Relaxed structures: Mo3VSe8

One point defect at a time was put into Mo3VSe8: Se vacancy (site 4 of 4); Mo vacancy (site 1 of 2); Mo vacancy (site 2 of 2). The perfect cell has 36 atoms. Its lattice was held, and the atoms relaxed.

Mo3VSe8 (P-6m2), spin-polarized, relaxed in r2SCAN+rVV10:
{"group": "P-6m2", "cell": {"a": 3.315, "c": 26.048}, "sites": [["Mo", "1d", "1/3", "2/3", 0.5], ["Mo", "2g", 0, 0, 0.2496], ["Se", "2g", 0, 0, 0.4365], ["Se", "2h", "1/3", "2/3", 0.0609], ["Se", "2i", "2/3", "1/3", 0.1862], ["Se", "2i", "2/3", "1/3", 0.3131], ["V", "1a", 0, 0, 0]]}

Mo3VSe8 (P-6m2), spin-polarized, relaxed in rVV10:
{"group": "P-6m2", "cell": {"a": 3.367, "c": 25.955}, "sites": [["Mo", "1d", "1/3", "2/3", 0.5], ["Mo", "2g", 0, 0, 0.249], ["Se", "2g", 0, 0, 0.4352], ["Se", "2h", "1/3", "2/3", 0.062], ["Se", "2i", "2/3", "1/3", 0.1842], ["Se", "2i", "2/3", "1/3", 0.3138], ["V", "1a", 0, 0, 0]]}

A neutral Se vacancy (site 4 of 4) in Mo3VSe8 (P-6m2), 36-atom cell, spin-polarized, relaxed in r2SCAN+rVV10:
{"group": "P31m", "cell": {"a": 5.742, "c": 26.048}, "sites": [["Mo", "3c", 0, 0.3333, 0.7502], ["Mo", "3c", 0, 0.3348, 0.25], ["Mo", "3c", 0, 0.6664, 0.4991], ["Se", "1a", 0, 0, 0.1889], ["Se", "1a", 0, 0, 0.6866], ["Se", "1a", 0, 0, 0.8136], ["Se", "2b", "1/3", "2/3", 0.1863], ["Se", "2b", "1/3", "2/3", 0.3138], ["Se", "2b", "1/3", "2/3", 0.6866], ["Se", "2b", "1/3", "2/3", 0.8136], ["Se", "3c", 0, 0.3327, 0.4356], ["Se", "3c", 0, 0.3332, 0.5626], ["Se", "3c", 0, 0.6667, 0.9395], ["Se", "3c", 0, 0.6668, 0.0613], ["V", "3c", 0, 0.3333, 0.0004]]}

A neutral Se vacancy (site 4 of 4) in Mo3VSe8 (P-6m2), 36-atom cell, spin-polarized, relaxed in rVV10:
{"group": "P31m", "cell": {"a": 5.831, "c": 25.955}, "sites": [["Mo", "3c", 0, 0.3333, 0.7509], ["Mo", "3c", 0, 0.3369, 0.2489], ["Mo", "3c", 0, 0.6663, 0.4989], ["Se", "1a", 0, 0, 0.1871], ["Se", "1a", 0, 0, 0.686], ["Se", "1a", 0, 0, 0.8157], ["Se", "2b", "1/3", "2/3", 0.1837], ["Se", "2b", "1/3", "2/3", 0.3142], ["Se", "2b", "1/3", "2/3", 0.686], ["Se", "2b", "1/3", "2/3", 0.8157], ["Se", "3c", 0, 0.3324, 0.4341], ["Se", "3c", 0, 0.3331, 0.5638], ["Se", "3c", 0, 0.6667, 0.9389], ["Se", "3c", 0, 0.667, 0.0628], ["V", "3c", 0, 0.3334, 0.0009]]}

A neutral Mo vacancy (site 1 of 2) in Mo3VSe8 (P-6m2), 36-atom cell, spin-polarized, relaxed in r2SCAN+rVV10:
{"group": "P-62m", "cell": {"a": 5.742, "c": 26.048}, "sites": [["Mo", "2d", "1/3", "2/3", 0.5], ["Mo", "6i", 0, 0.6666, 0.2517], ["Se", "2e", 0, 0, 0.061], ["Se", "4h", "1/3", "2/3", 0.061], ["Se", "6i", 0, 0.3333, 0.1882], ["Se", "6i", 0, 0.3334, 0.3152], ["Se", "6i", 0, 0.663, 0.4373], ["V", "3f", 0, "2/3", 0]]}

A neutral Mo vacancy (site 1 of 2) in Mo3VSe8 (P-6m2), 36-atom cell, spin-polarized, relaxed in rVV10:
{"group": "P-62m", "cell": {"a": 5.831, "c": 25.955}, "sites": [["Mo", "2d", "1/3", "2/3", 0.5], ["Mo", "6i", 0, 0.6666, 0.2507], ["Se", "2e", 0, 0, 0.062], ["Se", "4h", "1/3", "2/3", 0.062], ["Se", "6i", 0, 0.3333, 0.1859], ["Se", "6i", 0, 0.3334, 0.3156], ["Se", "6i", 0, 0.6647, 0.436], ["V", "3f", 0, 0.6667, 0]]}

A neutral Mo vacancy (site 2 of 2) in Mo3VSe8 (P-6m2), 36-atom cell, spin-polarized, relaxed in r2SCAN+rVV10:
{"group": "P31m", "cell": {"a": 5.742, "c": 26.048}, "sites": [["Mo", "1a", 0, 0, 0.7511], ["Mo", "2b", "1/3", "2/3", 0.2467], ["Mo", "2b", "1/3", "2/3", 0.7511], ["Mo", "3c", 0, 0.3335, 0.4981], ["Se", "1a", 0, 0, 0.4346], ["Se", "1a", 0, 0, 0.5616], ["Se", "2b", "1/3", "2/3", 0.4346], ["Se", "2b", "1/3", "2/3", 0.5616], ["Se", "3c", 0, 0.3335, 0.9425], ["Se", "3c", 0, 0.3336, 0.0644], ["Se", "3c", 0, 0.6603, 0.3099], ["Se", "3c", 0, 0.6645, 0.1847], ["Se", "3c", 0, 0.6667, 0.6876], ["Se", "3c", 0, 0.6667, 0.8146], ["V", "1a", 0, 0, 0.0033], ["V", "2b", "1/3", "2/3", 0.0035]]}

A neutral Mo vacancy (site 2 of 2) in Mo3VSe8 (P-6m2), 36-atom cell, spin-polarized, relaxed in rVV10:
{"group": "P31m", "cell": {"a": 5.831, "c": 25.955}, "sites": [["Mo", "1a", 0, 0, 0.7521], ["Mo", "2b", "1/3", "2/3", 0.2444], ["Mo", "2b", "1/3", "2/3", 0.7521], ["Mo", "3c", 0, 0.3336, 0.4989], ["Se", "1a", 0, 0, 0.434], ["Se", "1a", 0, 0, 0.5637], ["Se", "2b", "1/3", "2/3", 0.434], ["Se", "2b", "1/3", "2/3", 0.5638], ["Se", "3c", 0, 0.3332, 0.941], ["Se", "3c", 0, 0.3342, 0.0648], ["Se", "3c", 0, 0.6617, 0.3101], ["Se", "3c", 0, 0.6667, 0.8169], ["Se", "3c", 0, 0.6667, 0.6872], ["Se", "3c", 0, 0.668, 0.1821], ["V", "1a", 0, 0, 0.0032], ["V", "2b", "1/3", "2/3", 0.003]]}
